Relaxed structures from a DFT study of CH2CNHCH2 adsorbed on Co(0001)

They can include metastable forms and reference structures, such as a clean host or a free molecule. Learned potentials proposed many of the starting structures, and made any amorphous part.

A slab (C3Co64H5N, net moment 102.8 μB), relaxed in rev-vdW-DF2 with the first 32 atoms held:
73
Lattice="9.913 0 0 -4.9565 8.5849 0 0 0 22.5" pbc="T T F"
Co 0 1.431 6
Co 2.478 1.431 6
Co 4.957 1.431 6
Co 7.435 1.431 6
Co -1.239 3.577 6
Co 1.239 3.577 6
Co 3.717 3.577 6
Co 6.196 3.577 6
Co -2.478 5.723 6
Co 0 5.723 6
Co 2.478 5.723 6
Co 4.957 5.723 6
Co -3.717 7.87 6
Co -1.239 7.87 6
Co 1.239 7.87 6
Co 3.717 7.87 6
Co 1.239 0.715 8.001
Co 3.717 0.715 8.001
Co 6.196 0.715 8.001
Co 8.674 0.715 8.001
Co 0 2.862 8.001
Co 2.478 2.862 8.001
Co 4.957 2.862 8.001
Co 7.435 2.862 8.001
Co -1.239 5.008 8.001
Co 1.239 5.008 8.001
Co 3.717 5.008 8.001
Co 6.196 5.008 8.001
Co -2.478 7.154 8.001
Co 0 7.154 8.001
Co 2.478 7.154 8.001
Co 4.957 7.154 8.001
Co 4.965 1.433 10.024
Co 7.447 1.43 10.048
Co -1.231 3.571 10.044
Co 1.252 3.563 10.045
Co 3.715 3.569 10.043
Co -2.474 5.721 10.032
Co 0.008 5.718 10.025
Co 2.491 5.721 10.029
Co 4.964 5.717 10.038
Co -3.711 7.866 10.012
Co -1.234 7.865 10.034
Co 1.249 7.865 10.028
Co 3.732 7.87 10.034
Co 0.015 1.422 10.064
Co 2.472 1.434 10.058
Co 6.21 3.573 10.053
Co 1.269 0.666 12.042
Co 3.748 0.696 11.957
Co 6.177 0.698 11.956
Co 8.644 0.705 12.015
Co -0.004 2.917 12.008
Co 4.977 2.865 11.97
Co 7.441 2.854 12.027
Co -1.239 5.047 11.96
Co 1.25 5.04 11.953
Co 3.726 5.013 11.974
Co 6.206 5.012 11.981
Co -2.476 7.156 11.972
Co 0.011 7.15 11.973
Co 2.485 7.154 11.965
Co 4.969 7.155 11.965
Co 2.528 2.869 12.062
C 1.346 1.829 13.564
C 8.77 1.944 13.663
H 8.708 0.848 13.94
N 0.164 2.47 13.984
C 2.579 2.348 14.064
H 7.996 2.488 14.233
H 3.385 1.636 14.274
H 0.225 3.2 14.703
H 2.569 3.205 14.756

A slab (C3Co64H5N, net moment 103.3 μB), relaxed in rev-vdW-DF2 with the first 32 atoms held:
73
Lattice="9.913 0 0 -4.9565 8.5849 0 0 0 22.5" pbc="T T F"
Co 0 1.431 6
Co 2.478 1.431 6
Co 4.957 1.431 6
Co 7.435 1.431 6
Co -1.239 3.577 6
Co 1.239 3.577 6
Co 3.717 3.577 6
Co 6.196 3.577 6
Co -2.478 5.723 6
Co 0 5.723 6
Co 2.478 5.723 6
Co 4.957 5.723 6
Co -3.717 7.87 6
Co -1.239 7.87 6
Co 1.239 7.87 6
Co 3.717 7.87 6
Co 1.239 0.715 8.001
Co 3.717 0.715 8.001
Co 6.196 0.715 8.001
Co 8.674 0.715 8.001
Co 0 2.862 8.001
Co 2.478 2.862 8.001
Co 4.957 2.862 8.001
Co 7.435 2.862 8.001
Co -1.239 5.008 8.001
Co 1.239 5.008 8.001
Co 3.717 5.008 8.001
Co 6.196 5.008 8.001
Co -2.478 7.154 8.001
Co 0 7.154 8.001
Co 2.478 7.154 8.001
Co 4.957 7.154 8.001
Co -0.003 1.42 10.029
Co 2.483 1.429 10.03
Co 4.966 1.425 10.036
Co -1.233 3.572 10.036
Co 1.243 3.571 10.031
Co 3.726 3.569 10.029
Co 6.204 3.574 10.036
Co -2.47 5.715 10.035
Co 0.006 5.727 10.045
Co 2.486 5.725 10.029
Co 4.966 5.73 10.034
Co -3.72 7.858 10.045
Co -1.229 7.861 10.044
Co 1.246 7.868 10.05
Co 7.442 1.421 10.052
Co 3.728 7.864 10.068
Co 3.732 4.981 11.947
Co 1.269 0.722 11.954
Co 3.704 0.725 11.96
Co 6.178 0.738 12.016
Co 8.698 0.768 12.047
Co 0.002 2.859 11.974
Co 2.485 2.864 11.975
Co 4.964 2.865 11.969
Co 7.444 2.868 11.975
Co -1.225 5.009 11.975
Co 1.241 4.974 11.96
Co 6.208 5.002 11.974
Co -2.458 7.145 11.969
Co 2.466 7.104 12.02
Co 0.004 7.156 12.025
Co 5 7.14 12.056
C 3.833 8.178 13.569
C 1.347 8.074 13.675
H 6.23 0.583 13.954
N 2.653 7.554 14.009
C 5.069 7.656 14.059
H 0.568 7.522 14.228
H -4.036 8.366 14.268
H 2.714 6.827 14.732
H 5.059 6.801 14.752

A slab (C3Co64H5N, net moment 102.1 μB), relaxed in rev-vdW-DF2 with the first 32 atoms held:
73
Lattice="9.913 0 0 -4.9565 8.5849 0 0 0 22.5" pbc="T T F"
Co 0 1.431 6
Co 2.478 1.431 6
Co 4.957 1.431 6
Co 7.435 1.431 6
Co -1.239 3.577 6
Co 1.239 3.577 6
Co 3.717 3.577 6
Co 6.196 3.577 6
Co -2.478 5.723 6
Co 0 5.723 6
Co 2.478 5.723 6
Co 4.957 5.723 6
Co -3.717 7.87 6
Co -1.239 7.87 6
Co 1.239 7.87 6
Co 3.717 7.87 6
Co 1.239 0.715 8.001
Co 3.717 0.715 8.001
Co 6.196 0.715 8.001
Co 8.674 0.715 8.001
Co 0 2.862 8.001
Co 2.478 2.862 8.001
Co 4.957 2.862 8.001
Co 7.435 2.862 8.001
Co -1.239 5.008 8.001
Co 1.239 5.008 8.001
Co 3.717 5.008 8.001
Co 6.196 5.008 8.001
Co -2.478 7.154 8.001
Co 0 7.154 8.001
Co 2.478 7.154 8.001
Co 4.957 7.154 8.001
Co 0.006 1.428 10.029
Co 2.488 1.43 10.035
Co 4.963 1.43 10.028
Co 7.436 1.435 10.03
Co -1.236 3.588 10.046
Co 1.253 3.578 10.032
Co 6.2 3.574 10.04
Co -2.464 5.707 10.049
Co -0.007 5.714 10.038
Co 2.479 5.718 10.043
Co 4.954 5.72 10.028
Co -3.713 7.866 10.032
Co -1.235 7.868 10.033
Co 1.242 7.862 10.033
Co 3.719 7.87 10.036
Co 3.738 3.575 10.058
Co 1.251 0.718 11.973
Co 3.727 0.72 11.975
Co 6.194 0.688 11.964
Co 8.68 0.712 11.963
Co 0.029 2.847 11.955
Co 7.459 2.845 11.995
Co 2.491 2.858 11.977
Co 1.234 5.004 11.973
Co 3.695 5.037 11.994
Co 6.149 5.078 11.99
Co -0.009 7.139 11.973
Co -2.47 7.163 11.961
Co 2.468 7.167 11.977
Co 4.956 7.187 11.974
Co 4.961 2.815 12.06
Co -1.243 4.983 12.104
C 5.872 3.753 13.465
N 7.201 3.351 13.882
C 5.294 4.987 13.889
C -1.655 4.361 13.98
H 4.188 5.012 14
H 7.233 2.57 14.546
H -0.782 3.91 14.473
H -1.978 5.265 14.521
H 5.785 5.637 14.626

A slab (C3Co64H5N, net moment 102.3 μB), relaxed in rev-vdW-DF2 with the first 32 atoms held:
73
Lattice="9.913 0 0 -4.9565 8.5849 0 0 0 22.5" pbc="T T F"
Co 0 1.431 6
Co 2.478 1.431 6
Co 4.957 1.431 6
Co 7.435 1.431 6
Co -1.239 3.577 6
Co 1.239 3.577 6
Co 3.717 3.577 6
Co 6.196 3.577 6
Co -2.478 5.723 6
Co 0 5.723 6
Co 2.478 5.723 6
Co 4.957 5.723 6
Co -3.717 7.87 6
Co -1.239 7.87 6
Co 1.239 7.87 6
Co 3.717 7.87 6
Co 1.239 0.715 8.001
Co 3.717 0.715 8.001
Co 6.196 0.715 8.001
Co 8.674 0.715 8.001
Co 0 2.862 8.001
Co 2.478 2.862 8.001
Co 4.957 2.862 8.001
Co 7.435 2.862 8.001
Co -1.239 5.008 8.001
Co 1.239 5.008 8.001
Co 3.717 5.008 8.001
Co 6.196 5.008 8.001
Co -2.478 7.154 8.001
Co 0 7.154 8.001
Co 2.478 7.154 8.001
Co 4.957 7.154 8.001
Co 0.005 1.428 10.032
Co 2.486 1.433 10.036
Co 7.435 1.42 10.027
Co -1.24 3.588 10.046
Co 1.245 3.576 10.034
Co 3.723 3.577 10.03
Co 6.198 3.576 10.04
Co -2.463 5.712 10.047
Co -0.006 5.715 10.039
Co 2.477 5.724 10.035
Co 4.965 5.714 10.031
Co -3.713 7.868 10.032
Co -1.23 7.874 10.032
Co 1.239 7.868 10.042
Co 3.723 7.862 10.037
Co 4.969 1.445 10.057
Co 1.25 0.717 11.974
Co 3.724 0.725 11.974
Co 6.211 0.68 11.995
Co 8.706 0.694 11.975
Co 7.476 2.783 11.983
Co 0.018 2.86 11.961
Co 2.49 2.862 11.98
Co 1.227 5.003 11.977
Co 3.695 5.017 11.966
Co 6.198 5.034 11.997
Co -0.005 7.147 11.97
Co 2.486 7.136 11.978
Co -2.473 7.179 11.956
Co 4.959 7.156 11.965
Co 4.922 2.884 12.059
Co -1.258 5.009 12.102
C 6.193 3.21 13.465
C 6.967 2.086 13.882
N 6.518 4.559 13.883
H 6.43 1.119 13.995
C -1.988 4.96 13.983
H -1.376 4.227 14.531
H 5.859 4.98 14.547
H -1.937 5.942 14.475
H 7.781 2.177 14.615

A slab (C3Co64H5N, net moment 102.4 μB), relaxed in rev-vdW-DF2 with the first 32 atoms held:
73
Lattice="9.913 0 0 -4.9565 8.5849 0 0 0 22.5" pbc="T T F"
Co 0 1.431 6
Co 2.478 1.431 6
Co 4.957 1.431 6
Co 7.435 1.431 6
Co -1.239 3.577 6
Co 1.239 3.577 6
Co 3.717 3.577 6
Co 6.196 3.577 6
Co -2.478 5.723 6
Co 0 5.723 6
Co 2.478 5.723 6
Co 4.957 5.723 6
Co -3.717 7.87 6
Co -1.239 7.87 6
Co 1.239 7.87 6
Co 3.717 7.87 6
Co 1.239 0.715 8.001
Co 3.717 0.715 8.001
Co 6.196 0.715 8.001
Co 8.674 0.715 8.001
Co 0 2.862 8.001
Co 2.478 2.862 8.001
Co 4.957 2.862 8.001
Co 7.435 2.862 8.001
Co -1.239 5.008 8.001
Co 1.239 5.008 8.001
Co 3.717 5.008 8.001
Co 6.196 5.008 8.001
Co -2.478 7.154 8.001
Co 0 7.154 8.001
Co 2.478 7.154 8.001
Co 4.957 7.154 8.001
Co 0.019 1.421 10.045
Co 4.963 1.429 10.036
Co 7.442 1.425 10.044
Co -1.241 3.575 10.029
Co 1.251 3.566 10.037
Co 6.192 3.571 10.039
Co -2.477 5.717 10.031
Co 0.005 5.718 10.029
Co 2.484 5.722 10.034
Co 4.96 5.724 10.035
Co -3.712 7.878 10.035
Co -1.237 7.871 10.023
Co 1.248 7.873 10.036
Co 3.726 7.867 10.035
Co 2.484 1.429 10.058
Co 3.718 3.567 10.052
Co -0.036 2.877 11.947
Co -2.48 7.129 11.949
Co 3.751 0.665 12.018
Co 6.212 0.712 12.006
Co 8.681 0.711 11.976
Co 2.445 2.927 12.042
Co 4.973 2.872 12.013
Co 7.448 2.869 11.969
Co -1.246 5.016 11.974
Co 1.239 5.023 11.97
Co 3.724 5.026 11.968
Co 6.191 5.009 11.972
Co 0.012 7.123 11.951
Co 2.485 7.161 11.971
Co 4.969 7.165 11.98
Co 1.228 0.714 12.089
C 2.162 1.592 13.532
C 4.707 1.569 13.699
N 3.418 0.947 13.896
H 4.716 2.651 13.996
C 1.88 2.865 14.081
H 5.496 1.025 14.241
H 0.838 3.185 14.201
H 3.362 0.121 14.497
H 2.571 3.329 14.796
